Relaxed structures from a DFT study of one Xe atom in amorphous sp²-bonded BN

They can include metastable forms, forms that only their symmetry keeps from distorting, and reference structures, such as a clean host or a free molecule. Many lattices were held, and may come from another functional. Learned potentials proposed many of the starting structures, and made any amorphous part.

A cell of the film with one added Xe (66 B, 66 N and 1 Xe atoms), relaxed in r2SCAN+rVV10:
133
Lattice="10.9926 0.2315 -0.1493 0.2331 10.9581 -0.2662 -0.1488 -0.2657 10.8609" pbc="T T T"
N 8.976 0.779 -0.135
N 10.713 7.442 -0.049
B 9.361 7.91 0.009
B 8.096 1.874 0.165
N 8.111 7.153 0.156
B 8.913 10.515 0.321
B 0.147 5.802 0.429
B 3.113 0.82 0.746
B 3.054 3.267 0.698
B 5.215 8.582 0.662
N 3.791 8.777 0.653
N 3.919 2.078 0.81
N 7.787 4.641 0.769
B 8.009 6.055 1.099
N 7.87 2.204 1.527
N 3.273 4.375 1.585
B 6.743 10.5 1.619
N 8.193 10.722 1.607
B 5.047 2.033 1.736
N 0.862 5.574 1.69
N 6.115 9.135 1.718
B 3.146 9.566 1.686
N 3.442 10.968 1.673
B 7.88 3.595 1.827
B 2.333 5.467 1.841
N 5.602 0.67 1.962
Xe 0.519 1.88 2.421
N 2.867 6.653 2.44
B 8.096 1.131 2.483
B 4.47 4.31 2.453
N 8.363 6.305 2.492
B 4.334 0.477 2.719
N 2.262 9.053 2.665
N 5.136 3.043 2.791
B 1.923 7.686 2.807
B 4.219 6.73 2.886
B 9.068 5.135 3.023
N 4.969 5.517 3.003
B 0.301 6.058 3.034
B 6.1 8.525 3.02
N 8.4 3.885 3.124
N 4.809 7.931 3.45
N 10.397 5.312 3.479
B 7.604 6.874 3.569
N 0.78 7.286 3.622
N 8.462 1.457 3.857
N 7.301 8.322 3.86
B 2.236 9.717 3.946
N 4.423 1.097 4.04
B 8.913 2.855 3.983
B 5.086 2.402 4.158
B 5.538 5.564 4.358
N 3.594 9.956 4.485
N 6.867 5.935 4.569
B 4.163 8.557 4.583
N 0.993 9.592 4.696
B 10.379 4.701 4.793
B 0.521 8.224 4.753
B 4.368 -0.004 4.936
N 9.92 3.291 4.943
B 8.877 0.719 5.078
B 7.682 8.233 5.262
N 10.297 0.893 5.513
N 5.405 2.983 5.484
N 4.573 5.356 5.481
N 8.631 7.118 5.514
B 0.637 10.688 5.624
B 10.649 2.3 5.704
B 7.753 5.94 5.676
N 5.654 10.832 5.681
B 10.001 6.955 5.793
N 4.064 7.862 5.818
N 10.448 5.56 5.928
N 10.954 8.047 5.889
B 6.959 10.297 5.874
B 4.542 4.045 6.042
N 8.027 0.059 6.058
B 3.888 6.427 6.141
N 7.078 8.915 6.372
N 0.754 2.462 6.735
N 8.093 5.056 6.741
B 5.838 2.368 6.776
B 9.525 4.886 6.843
N 1.37 0.024 6.917
B 4.418 8.687 6.954
B 4.588 0.166 7.16
N 3.692 3.75 7.211
B 2.475 9.905 7.165
B 1.525 1.385 7.332
N 2.968 6.156 7.253
B 0.579 8.097 7.303
N 3.925 10.049 7.276
B 8.575 0.005 7.438
N 1.962 8.572 7.407
N 4.795 1.552 7.527
N 6.969 2.866 7.579
B 0.551 3.628 7.624
B 2.763 4.76 7.683
B 6.672 8.262 7.651
B 3.648 2.392 7.782
N 10.155 4.088 7.833
B 7.633 4.163 7.78
N 5.292 8.001 7.906
N 9.108 9.737 7.899
B 2.677 7.415 7.988
N 8.763 1.149 8.315
N 2.487 1.728 8.37
N 1.539 4.358 8.402
N 10.894 8.196 8.478
B 10.439 9.633 8.462
B 7.712 2.094 8.609
N 7.518 7.976 8.78
B 8.55 8.921 8.975
N 8.216 4.569 9.123
B 9.715 4.572 9.112
N 11.035 10.783 9.062
B 4.755 7.659 9.2
N 3.304 7.564 9.289
B 9.508 0.552 9.475
B 2.133 1.68 9.745
B 1.15 3.986 9.773
N 7.478 2.463 9.993
B 0.332 7.91 10.04
B 1.254 10.285 10.018
N 10.799 4.732 10.113
B 7.015 7.438 10.077
B 7.683 3.865 10.276
N 5.609 7.615 10.368
B 2.772 8.288 10.418
N 1.406 8.872 10.439
N 9.026 9.039 10.405
N 1.992 0.41 10.538
N 1.966 2.982 10.475

A cell of the film with one added Xe (66 B, 66 N and 1 Xe atoms), relaxed in r2SCAN+rVV10:
133
Lattice="10.9926 0.2315 -0.1493 0.2331 10.9581 -0.2662 -0.1488 -0.2657 10.8609" pbc="T T T"
N 10.705 7.472 -0.068
B 9.355 7.934 -0.02
B 8.157 1.89 0.129
N 8.104 7.183 0.139
B 8.925 10.529 0.277
B 0.131 5.836 0.403
N 3.794 8.851 0.649
N 7.909 4.649 0.733
B 5.22 8.697 0.661
B 3.039 0.854 0.793
N 3.855 2.096 0.827
B 2.952 3.253 0.764
B 8.054 6.068 1.07
N 7.92 2.216 1.488
B 6.751 10.544 1.599
N 8.204 10.739 1.562
B 5.011 2.05 1.715
N 3.167 4.327 1.692
N 0.833 5.609 1.663
N 6.099 9.2 1.747
B 3.132 9.604 1.697
B 7.961 3.604 1.786
N 5.587 0.694 1.89
B 2.288 5.468 1.862
N 3.153 0.061 1.994
B 8.146 1.14 2.436
N 2.857 6.666 2.406
B 4.409 4.286 2.494
N 8.384 6.308 2.466
B 4.35 0.478 2.702
N 2.269 9.064 2.669
N 5.114 3.034 2.79
B 1.923 7.703 2.785
B 4.208 6.725 2.866
B 9.098 5.143 2.997
N 4.937 5.502 2.994
B 0.291 6.093 3.007
B 6.103 8.535 3.015
N 8.451 3.884 3.095
N 4.816 7.916 3.433
N 10.419 5.332 3.453
B 7.614 6.869 3.537
N 0.779 7.31 3.597
N 8.548 1.452 3.798
N 7.316 8.316 3.827
B 9.005 2.847 3.918
N 4.515 1.049 4.033
B 2.26 9.719 3.954
B 5.119 2.379 4.147
B 5.539 5.566 4.337
N 6.872 5.929 4.528
N 3.619 9.948 4.486
B 4.178 8.546 4.57
B 10.442 4.698 4.749
B 0.534 8.23 4.74
N 1.019 9.593 4.703
B 4.413 -0.028 4.943
N 10.031 3.277 4.857
B 8.927 0.718 5.032
B 7.729 8.222 5.215
N 10.335 0.895 5.491
N 5.416 2.977 5.464
N 4.589 5.359 5.472
N 8.663 7.09 5.45
B 7.777 5.92 5.62
B 0.662 10.688 5.624
B 10.713 2.295 5.663
N 5.676 10.805 5.715
B 10.03 6.935 5.756
N 4.089 7.864 5.811
B 6.998 10.291 5.849
N 10.49 5.545 5.896
N 10.97 8.034 5.869
N 8.06 0.065 6.003
B 4.518 4.031 5.995
B 3.916 6.43 6.146
N 7.147 8.91 6.325
N 0.789 2.458 6.726
N 8.125 5.028 6.676
B 5.842 2.376 6.764
B 9.556 4.866 6.795
N 1.38 0.028 6.926
B 4.44 8.72 6.928
N 3.622 3.722 7.11
B 4.597 0.175 7.17
B 2.479 9.909 7.164
B 1.536 1.383 7.349
N 3 6.163 7.266
B 0.595 8.084 7.281
N 3.921 10.065 7.273
B 8.607 0.005 7.387
N 1.973 8.57 7.387
N 4.791 1.569 7.518
N 6.984 2.868 7.555
B 0.574 3.619 7.612
B 6.721 8.272 7.599
B 3.625 2.392 7.75
B 7.655 4.167 7.738
B 2.753 4.759 7.65
N 10.176 4.078 7.801
N 9.142 9.732 7.84
N 5.337 8.066 7.869
B 2.713 7.443 7.982
N 8.787 1.142 8.273
N 2.488 1.733 8.4
N 1.553 4.352 8.402
B 10.463 9.631 8.417
N 10.91 8.191 8.457
B 7.751 2.1 8.571
N 7.558 7.967 8.729
B 8.58 8.922 8.92
N 11.05 10.779 9.02
N 8.239 4.601 9.069
B 9.73 4.602 9.064
B 4.8 7.812 9.176
N 3.357 7.67 9.265
B 9.535 0.555 9.433
B 2.104 1.695 9.771
B 1.131 4.004 9.772
N 7.564 2.485 9.956
Xe 4.886 4.683 9.963
B 0.338 7.92 10.022
B 1.236 10.294 10.018
N 10.791 4.778 10.077
B 7.034 7.521 10.058
B 7.765 3.883 10.236
N 5.653 7.832 10.342
B 2.789 8.349 10.403
N 1.404 8.882 10.431
N 9.022 9.057 10.358
N 1.893 2.986 10.511
N 1.933 0.435 10.577
N 8.874 0.523 10.694

A cell of the film with one added Xe (66 B, 66 N and 1 Xe atoms), relaxed in r2SCAN+rVV10:
133
Lattice="10.9926 0.2315 -0.1493 0.2331 10.9581 -0.2662 -0.1488 -0.2657 10.8609" pbc="T T T"
N 9.31 9.434 -0.336
N 8.912 0.88 -0.053
N 10.695 7.472 -0.12
B 9.371 8.006 0.038
B 7.919 1.891 0.213
B 11.108 6.049 0.155
N 8.062 7.314 0.17
B 8.925 10.61 0.437
B 3.026 3.306 0.647
N 3.725 8.973 0.647
N 7.794 4.687 0.701
B 5.11 8.658 0.737
B 3.024 0.927 0.804
N 3.891 2.125 0.762
B 7.99 6.123 1.087
N 3.244 4.402 1.527
N 0.871 5.621 1.543
N 7.723 2.248 1.572
B 4.988 2.049 1.718
B 2.331 5.519 1.715
B 3.048 9.703 1.699
B 6.672 10.531 1.657
N 8.126 10.773 1.668
B 7.862 3.648 1.801
N 6.061 9.169 1.78
N 5.501 0.67 1.931
N 3.046 0.162 2.036
N 2.862 6.712 2.298
B 4.4 4.303 2.428
B 8.018 1.181 2.525
N 8.402 6.331 2.468
B 4.263 0.5 2.74
B 1.931 7.722 2.749
N 2.252 9.093 2.688
N 5.032 3.026 2.801
B 4.189 6.736 2.823
B 9.147 5.157 2.926
B 0.345 6.068 2.91
N 4.893 5.507 2.962
N 8.486 3.902 3.06
B 6.073 8.505 3.058
N 10.492 5.292 3.337
N 4.782 7.897 3.449
N 0.809 7.267 3.565
B 7.748 6.871 3.707
N 8.491 1.477 3.865
B 9.032 2.843 3.879
N 7.231 8.312 3.941
B 2.254 9.68 3.998
N 4.456 1.038 4.076
B 5.048 2.369 4.155
B 5.462 5.521 4.304
N 6.794 5.824 4.507
N 3.613 9.906 4.542
B 10.525 4.639 4.62
B 4.181 8.501 4.613
N 10.151 3.21 4.728
B 0.519 8.147 4.733
N 1.005 9.508 4.736
B 4.651 10.892 4.693
B 8.917 0.709 5.078
N 8.583 6.927 5.231
B 7.577 8.131 5.327
N 4.514 5.288 5.439
N 10.347 0.845 5.48
N 5.371 2.933 5.469
B 7.733 5.675 5.523
B 10.803 2.231 5.56
B 0.657 10.61 5.644
B 9.986 6.82 5.718
N 5.714 10.735 5.701
N 10.47 5.425 5.795
N 4.144 7.789 5.839
N 10.917 7.947 5.869
B 7.033 10.238 5.917
B 4.521 3.99 6.03
N 8.083 0.034 6.084
B 3.905 6.366 6.148
N 8.136 4.667 6.472
N 7.115 8.85 6.508
N 0.888 2.388 6.618
B 9.577 4.592 6.636
B 5.756 2.25 6.727
N 1.393 -0.06 6.936
B 4.446 8.57 7.008
B 4.593 0.059 7.16
N 3.701 3.7 7.221
B 2.515 9.821 7.158
B 1.564 1.309 7.316
N 3.014 6.11 7.289
B 0.605 8.086 7.254
N 2.015 8.48 7.309
N 3.962 9.943 7.313
B 8.577 0.068 7.484
N 4.706 1.458 7.455
N 6.856 2.712 7.547
B 0.619 3.526 7.534
B 7.641 3.916 7.627
N 10.205 3.891 7.712
B 2.784 4.717 7.682
B 3.615 2.338 7.769
B 6.573 8.456 7.869
B 2.676 7.36 8.005
N 5.269 7.867 8.009
N 9.114 9.833 8.001
Xe 8.952 6.84 8.103
N 1.53 4.318 8.334
N 8.689 1.204 8.39
N 2.462 1.688 8.392
B 10.488 9.781 8.486
N 0.069 8.203 8.623
B 7.551 2.04 8.663
N 8.235 4.275 8.993
B 9.725 4.386 8.987
N 10.994 10.938 9.139
N 7.189 8.722 9.164
B 8.473 9.303 9.188
B 4.67 7.604 9.307
N 3.204 7.565 9.351
B 9.457 0.667 9.56
B 1.119 3.993 9.707
B 2.083 1.714 9.756
N 7.209 2.414 10.033
N 10.754 4.717 10.002
B 0.32 8.037 10.06
B 1.184 10.408 10.117
B 7.603 3.805 10.226
B 6.89 7.762 10.291
N 1.923 3.027 10.444
B 2.703 8.4 10.437
N 5.471 7.588 10.509
N 1.346 9 10.533
N 1.91 0.509 10.613

A cell of the film with one added Xe (66 B, 66 N and 1 Xe atoms), relaxed in r2SCAN+rVV10:
133
Lattice="10.9552 0.1116 -0.0539 0.1115 10.958 -0.0725 -0.0525 -0.0723 10.4392" pbc="T T T"
B 2.268 9.933 -0.001
B 9.716 10.399 0.059
B 3.877 1.952 0.192
N 8.081 5.57 0.155
B 4.739 6.73 0.239
B 8.656 6.985 0.236
N 9.991 0.878 0.318
B 5.737 0.183 0.421
N 3.274 6.931 0.396
N 10.105 7.156 0.549
B 0.423 0.662 0.65
N 6.699 3.496 0.601
B 6.773 5.01 0.558
N 5.576 5.791 1.027
B 10.86 8.246 1.123
N 10.179 9.57 1.214
N 7.749 1.311 1.312
B 9.198 1.279 1.432
N 2.667 10.056 1.379
N 3.245 1.65 1.475
B 2.413 6.916 1.53
B 7.412 2.741 1.596
N 1.289 7.98 1.6
B 2.361 0.56 1.71
N 5.914 10.981 1.83
N 0.962 0.921 1.944
B 7.238 0.156 2.03
B 1.858 9.227 2.219
B 5.251 5.609 2.465
B 9.612 9.753 2.534
N 8.158 10.091 2.602
B 3.114 2.477 2.656
N 2.793 6.138 2.654
N 9.681 1.464 2.78
N 2.2 3.634 2.825
B 3.115 4.736 2.764
N 7.963 3.189 2.869
N 4.519 4.44 2.933
B 5.315 10.199 2.877
B 0.15 1.43 2.977
B 7.418 8.928 3.032
N 5.993 8.988 3.199
N 5.821 6.578 3.396
N 8.13 7.719 3.4
B 8.636 2.119 3.617
B 7.271 6.556 3.593
B 5.186 7.869 3.555
N 10.253 9.067 3.704
N 1.775 9.548 3.656
N 4.158 10.614 3.721
N 4.008 2.232 3.791
B 4.904 3.377 3.823
B 1.182 3.507 3.84
B 2.814 6.99 3.843
B 7.324 4.05 3.855
B 9.537 7.827 3.862
N 3.786 8.105 3.914
B 3.26 9.483 3.932
N 0.649 2.171 4.11
N 7.865 5.356 4.125
B 4.448 0.987 4.305
N 10.13 6.612 4.422
B 0.63 9.135 4.429
N 6.19 3.335 4.468
B 0.536 6.02 4.508
N 0.663 4.574 4.679
N 1.754 6.832 4.722
N 8.091 1.776 4.964
B 6.617 2.045 4.962
B 8.949 5.847 4.973
N 5.587 1.044 5.29
B 0.089 1.903 5.375
N 10.266 0.856 5.761
N 0.843 8.768 5.878
B 8.846 1.061 6.019
B 0.383 4.217 6.038
B 1.685 7.584 5.969
Xe 7.377 8.904 6.129
N 0.337 2.856 6.395
N 8.809 6.01 6.369
B 5.214 1.112 6.69
B 10.132 6.372 6.939
B 10.82 8.91 6.942
B 10.858 0.362 6.979
N 0.057 5.1 7.142
N 2.124 6.918 7.207
N 4.336 2.141 7.262
N 8.338 0.705 7.396
B 3.225 5.894 7.448
N 4.53 6.509 7.44
B 4.476 3.611 7.476
N 5.79 4.274 7.54
B 8.008 5.673 7.517
N 10.598 7.567 7.506
N 10.368 10.126 7.482
B 5.718 5.724 7.632
N 5.879 0.291 7.723
B 0.702 2.425 7.69
N 0.805 1.019 7.83
N 3.241 4.414 7.807
N 4.652 9.134 7.943
B 7.059 1.119 8.017
N 6.926 6.475 8.053
B 0.98 6.983 8.078
B 9.129 10.607 8.097
B 7.014 3.663 8.151
N 8.211 4.416 8.284
B 4.742 7.733 8.282
B 3.652 1.521 8.381
B 0.133 4.533 8.437
B 5.666 10.134 8.434
N 3.046 0.162 8.451
B 3.44 9.699 8.492
N 6.889 2.345 8.746
N 1.002 3.42 8.726
B 2.444 3.538 8.739
B 1.638 0.414 8.821
B 6.675 7.153 9.308
N 3.187 2.464 9.436
N 2.581 8.903 9.398
N 8.785 10.007 9.415
B 8.858 4.874 9.539
N 10.255 5.186 9.456
N 1.147 6.733 9.484
N 5.272 7.349 9.59
N 6.291 10.06 9.817
B 2.345 7.523 9.873
B 7.572 9.296 9.855
B 6.204 2.384 10.016
N 1.241 -0.022 10.098
B 10.86 6.333 10.067
N 7.678 7.862 10.138
N 5.166 1.395 10.347

A cell of the film with one added Xe (66 B, 66 N and 1 Xe atoms), relaxed in r2SCAN+rVV10:
133
Lattice="10.9552 0.1116 -0.0539 0.1115 10.958 -0.0725 -0.0525 -0.0723 10.4392" pbc="T T T"
Xe 3.351 3.924 0.021
B 2.354 9.989 0.023
N 5.394 1.416 0.13
N 8.079 5.552 0.088
B 8.688 6.936 0.145
B 9.786 10.431 0.109
B 5.896 0.09 0.275
B 4.785 6.811 0.322
N 10.187 0.845 0.457
N 3.312 7.026 0.457
N 10.113 7.088 0.485
N 6.729 3.513 0.628
B 6.787 5.046 0.598
B 0.66 0.667 0.817
N 5.65 5.89 1.14
B 10.815 8.177 1.116
N 10.1 9.501 1.24
N 7.872 1.347 1.409
N 2.698 9.914 1.397
B 4.823 1.272 1.463
B 9.352 1.301 1.515
B 7.529 2.808 1.607
B 2.44 6.917 1.569
N 1.231 7.887 1.586
N 3.537 1.589 1.93
N 5.706 0.182 2.023
B 7.232 0.27 2.099
N 1.214 0.828 2.126
B 1.793 9.133 2.168
B 2.719 0.3 2.271
B 9.5 9.725 2.538
B 5.248 5.739 2.575
N 2.895 6.169 2.704
N 8.053 10.146 2.652
N 9.876 1.598 2.807
N 8.114 3.309 2.845
B 3.21 4.756 2.899
N 2.321 3.64 3.045
B 5.1 10.329 3.01
B 0.354 1.405 3.067
B 3.247 2.469 3.05
N 4.625 4.519 3.094
B 7.281 9.134 3.354
N 3.744 10.598 3.389
N 5.727 6.777 3.494
N 5.854 9.236 3.545
B 8.844 2.268 3.611
N 1.619 9.437 3.596
N 10.113 9.131 3.732
B 7.419 4.158 3.811
B 7.138 6.733 3.778
N 7.95 7.937 3.816
B 5.078 8.029 3.774
B 1.214 3.505 3.939
B 2.773 6.982 3.92
B 3.054 9.446 3.917
B 5.047 3.498 4.011
B 9.399 7.939 4.035
N 7.809 5.503 4.077
N 3.677 8.138 4.121
N 0.828 2.117 4.235
N 4.103 2.426 4.239
B 0.484 9.147 4.39
N 6.386 3.415 4.518
B 0.422 6.022 4.488
N 10.044 6.692 4.455
N 0.473 4.556 4.619
N 1.647 6.794 4.71
N 8.338 1.918 4.949
B 4.55 1.35 5.04
B 6.896 2.15 4.979
B 8.871 5.939 4.977
N 5.986 1.121 5.308
B 0.077 1.838 5.379
N 10.333 0.722 5.696
N 0.688 8.782 5.819
B 1.549 7.637 5.899
B 8.947 1.069 5.981
B 0.152 4.202 5.974
N 4.012 0.492 6.1
B 5.422 0.379 6.418
N 0.005 2.849 6.363
N 8.732 6.065 6.375
B 10.069 6.395 6.94
B 10.727 8.892 6.922
B 10.837 0.298 6.964
N 10.945 5.245 7.016
N 2.05 7.115 7.148
N 3.081 4.676 7.179
B 3.138 6.109 7.249
N 8.356 0.734 7.338
B 3.396 1.039 7.276
B 4.231 3.737 7.309
N 3.417 2.502 7.473
B 7.91 5.662 7.475
N 4.453 6.595 7.511
N 10.533 7.578 7.547
N 10.319 10.102 7.491
B 0.506 2.412 7.623
N 5.605 4.263 7.552
B 5.592 5.727 7.641
N 6.001 0.107 7.702
B 2.375 3.537 7.737
N 0.633 1.043 7.883
B 7.055 1.106 7.958
N 6.834 6.468 7.994
N 4.597 9.135 8.005
B 6.858 3.647 8.132
B 0.957 7.071 8.072
B 9.127 10.649 8.1
N 2.833 0.087 8.22
N 8.085 4.388 8.232
B 0.176 4.538 8.344
N 1.119 3.439 8.449
B 4.708 7.752 8.366
B 3.307 9.676 8.412
B 5.653 10.039 8.46
N 6.75 2.308 8.717
B 1.581 0.479 8.825
B 6.682 7.146 9.261
N 10.262 5.098 9.392
N 1.181 6.697 9.45
N 2.525 8.922 9.411
B 8.832 4.826 9.457
N 8.82 10.11 9.463
N 5.312 7.369 9.638
B 7.684 9.262 9.818
N 6.348 9.937 9.812
B 2.342 7.54 9.908
B 10.88 6.26 10.014
N 7.763 7.835 10.011
B 6.193 2.398 10.062
N 1.452 0.142 10.176

A cell of the film with one added Xe (66 B, 66 N and 1 Xe atoms), relaxed in r2SCAN+rVV10:
133
Lattice="10.9552 0.1116 -0.0539 0.1115 10.958 -0.0725 -0.0525 -0.0723 10.4392" pbc="T T T"
B 2.265 9.912 0.004
N 8.024 5.585 0.051
B 8.601 7.007 0.149
B 9.69 10.382 0.096
B 3.854 1.926 0.176
B 4.717 6.713 0.223
B 5.719 0.152 0.393
N 9.983 0.856 0.354
N 3.248 6.907 0.388
B 6.753 5.006 0.534
N 10.044 7.216 0.463
N 6.692 3.477 0.583
B 0.416 0.629 0.682
N 5.585 5.82 1.045
B 10.817 8.245 1.126
N 7.735 1.265 1.329
N 10.137 9.561 1.268
N 2.66 10.019 1.384
B 9.189 1.25 1.47
N 3.238 1.624 1.467
B 2.399 6.892 1.536
B 7.376 2.701 1.596
Xe 10.561 4.282 1.581
N 1.249 7.947 1.611
B 2.364 0.526 1.738
N 5.923 10.855 1.792
N 0.96 0.881 1.974
B 7.236 0.1 2.05
B 1.84 9.198 2.221
B 5.3 5.682 2.499
B 3.204 2.461 2.65
B 9.611 9.762 2.609
N 2.841 6.147 2.668
N 8.17 10.115 2.726
N 9.676 1.426 2.824
B 3.205 4.751 2.815
N 7.903 3.125 2.884
N 2.333 3.618 2.896
B 5.324 10.215 2.93
B 0.157 1.395 3.014
N 4.614 4.498 2.993
B 7.445 9.02 3.322
N 5.856 6.672 3.422
N 6.036 9.103 3.489
B 8.615 2.074 3.639
N 1.778 9.548 3.648
N 4.143 2.24 3.732
B 7.279 6.615 3.712
N 8.126 7.806 3.723
B 5.217 7.946 3.675
N 4.117 10.665 3.692
B 2.85 7.015 3.849
N 10.277 9.096 3.775
B 4.988 3.41 3.851
B 1.273 3.473 3.862
B 7.348 4.049 3.864
N 3.798 8.146 3.941
B 3.252 9.514 3.93
B 9.567 7.864 4.006
N 0.692 2.145 4.127
N 7.905 5.363 4.073
B 4.493 0.997 4.293
N 10.192 6.604 4.429
B 0.599 6.01 4.505
B 0.66 9.158 4.452
N 6.24 3.365 4.557
N 0.752 4.562 4.673
N 1.793 6.846 4.726
B 8.983 5.853 4.943
N 8.101 1.756 4.993
B 6.638 2.051 5.004
N 5.604 1.042 5.289
B 0.117 1.901 5.393
N 10.28 0.867 5.789
N 0.903 8.803 5.892
B 8.852 1.022 6.025
B 0.433 4.218 6.013
B 1.722 7.604 5.968
N 8.811 6.066 6.326
N 0.369 2.863 6.403
B 5.201 1.085 6.675
B 10.144 6.404 6.875
B 10.857 8.929 6.934
B 10.856 0.384 7.018
N 0.071 5.128 7.063
N 2.132 6.921 7.204
N 4.315 2.112 7.256
N 8.312 0.616 7.374
B 7.977 5.702 7.431
B 3.205 5.871 7.421
N 4.506 6.481 7.356
B 4.441 3.587 7.464
N 5.748 4.255 7.512
N 10.61 7.588 7.467
N 10.386 10.124 7.494
B 5.693 5.709 7.551
N 5.872 0.236 7.674
B 0.674 2.461 7.723
N 3.211 4.396 7.801
N 0.766 1.056 7.895
N 6.89 6.511 7.938
N 4.619 9.101 7.895
B 7.043 1.07 7.989
B 6.974 3.643 8.094
B 0.979 7.004 8.052
B 9.128 10.565 8.102
N 8.155 4.421 8.177
B 4.705 7.695 8.216
N 3.012 0.14 8.437
B 3.607 1.497 8.357
B 0.103 4.599 8.368
B 5.646 10.088 8.381
B 3.418 9.677 8.47
N 6.876 2.318 8.705
N 0.953 3.487 8.743
B 2.405 3.543 8.742
B 1.617 0.419 8.852
B 6.626 7.14 9.224
N 10.155 5.332 9.278
N 3.132 2.432 9.421
B 8.789 4.932 9.404
N 2.583 8.89 9.4
N 8.781 9.991 9.428
N 1.121 6.756 9.458
N 5.223 7.288 9.529
B 7.541 9.292 9.813
N 6.266 10.047 9.771
B 2.331 7.513 9.867
B 6.2 2.364 9.989
B 10.789 6.425 9.96
N 1.231 -0.045 10.12
N 7.619 7.86 10.053
N 5.156 1.383 10.344

A cell of the film with one added Xe (66 B, 66 N and 1 Xe atoms), relaxed in r2SCAN+rVV10:
133
Lattice="10.9552 0.1116 -0.0539 0.1115 10.958 -0.0725 -0.0525 -0.0723 10.4392" pbc="T T T"
B 2.341 9.874 0.03
N 7.994 5.579 0.149
B 9.821 10.412 0.093
B 5.722 0.155 0.182
B 3.794 2.046 0.243
B 4.723 6.715 0.185
B 8.611 6.981 0.218
N 3.242 6.855 0.288
N 10.139 0.854 0.444
N 6.626 3.48 0.62
B 6.682 5.035 0.607
N 10.061 7.13 0.553
B 0.578 0.58 0.832
N 5.508 5.847 1.069
B 10.845 8.191 1.123
N 10.208 9.531 1.235
N 7.835 1.339 1.286
N 2.792 9.909 1.383
B 9.292 1.307 1.481
N 3.32 1.71 1.528
B 2.488 6.925 1.468
B 7.434 2.752 1.582
N 1.289 7.873 1.563
N 5.949 10.96 1.581
B 7.271 0.159 1.9
B 2.728 0.381 2.079
N 1.156 0.793 2.123
B 1.855 9.133 2.15
B 4.993 5.854 2.528
B 9.579 9.73 2.518
B 3.092 2.59 2.64
N 3.172 6.295 2.618
N 8.146 10.128 2.579
B 5.24 10.332 2.652
N 9.775 1.523 2.819
N 2.175 3.77 2.816
B 3.154 4.816 2.843
N 7.995 3.212 2.857
B 0.267 1.399 3.046
N 4.529 4.539 3.069
B 7.354 9.11 3.232
N 3.911 10.832 3.271
N 5.709 6.82 3.422
N 5.929 9.287 3.366
N 1.67 9.489 3.541
B 8.693 2.15 3.621
B 7.112 6.693 3.712
N 7.979 7.883 3.713
B 5.139 8.117 3.662
N 10.177 9.069 3.701
N 3.957 2.341 3.811
B 7.301 4.087 3.804
B 2.884 7.096 3.84
B 4.913 3.438 3.869
B 1.186 3.554 3.861
B 3.118 9.594 3.881
B 9.425 7.876 3.961
N 3.747 8.281 4.024
N 7.739 5.437 4.07
B 4.405 1.079 4.207
N 0.726 2.202 4.159
B 0.555 9.08 4.349
B 0.474 6.015 4.443
N 10.067 6.614 4.365
N 6.223 3.313 4.451
N 1.738 6.807 4.579
N 0.608 4.586 4.705
B 6.629 2.006 4.902
B 8.866 5.872 4.915
N 8.117 1.743 4.951
N 5.534 1.033 5.18
B 0.187 1.93 5.433
N 10.337 0.911 5.842
N 0.756 8.675 5.781
B 1.617 7.513 5.869
Xe 2.788 10.865 5.924
B 8.895 1.053 6.015
B 0.394 4.22 6.073
N 8.743 6.021 6.312
N 0.497 2.861 6.455
B 5.22 1.133 6.626
B 10.062 6.349 6.906
B 10.79 8.889 6.882
B 10.893 0.407 7.091
N 10.927 5.185 7.105
N 2.049 6.863 7.114
N 8.379 0.658 7.39
N 4.461 2.128 7.364
B 3.186 5.878 7.382
N 4.478 6.524 7.405
N 10.534 7.551 7.448
B 4.474 3.608 7.473
N 5.769 4.305 7.526
B 7.952 5.709 7.469
N 10.43 10.11 7.482
N 5.958 0.248 7.553
B 5.683 5.757 7.59
N 3.22 4.41 7.739
B 0.765 2.455 7.783
N 4.641 9.153 7.903
N 0.813 1.051 8.009
B 7.089 1.101 7.967
N 6.888 6.551 7.972
B 0.915 6.95 8.011
B 6.987 3.678 8.127
B 9.19 10.6 8.11
B 4.712 7.744 8.239
N 8.159 4.463 8.26
B 5.733 10.098 8.253
B 0.092 4.534 8.467
B 3.506 9.721 8.619
N 3.148 0.209 8.741
B 3.991 1.537 8.698
N 6.908 2.337 8.727
N 1.015 3.479 8.802
B 2.46 3.594 8.751
B 1.698 0.444 8.99
B 6.656 7.193 9.254
N 1.079 6.73 9.425
N 2.597 8.855 9.378
N 8.874 10.039 9.444
N 3.266 2.641 9.505
B 8.785 4.893 9.532
N 10.19 5.176 9.468
N 5.254 7.365 9.552
N 6.372 10.077 9.637
B 2.306 7.476 9.797
B 7.646 9.311 9.791
B 6.188 2.399 9.982
B 10.808 6.324 10.048
N 5.047 1.36 10.086
N 7.685 7.881 10.075
N 1.383 10.845 10.131
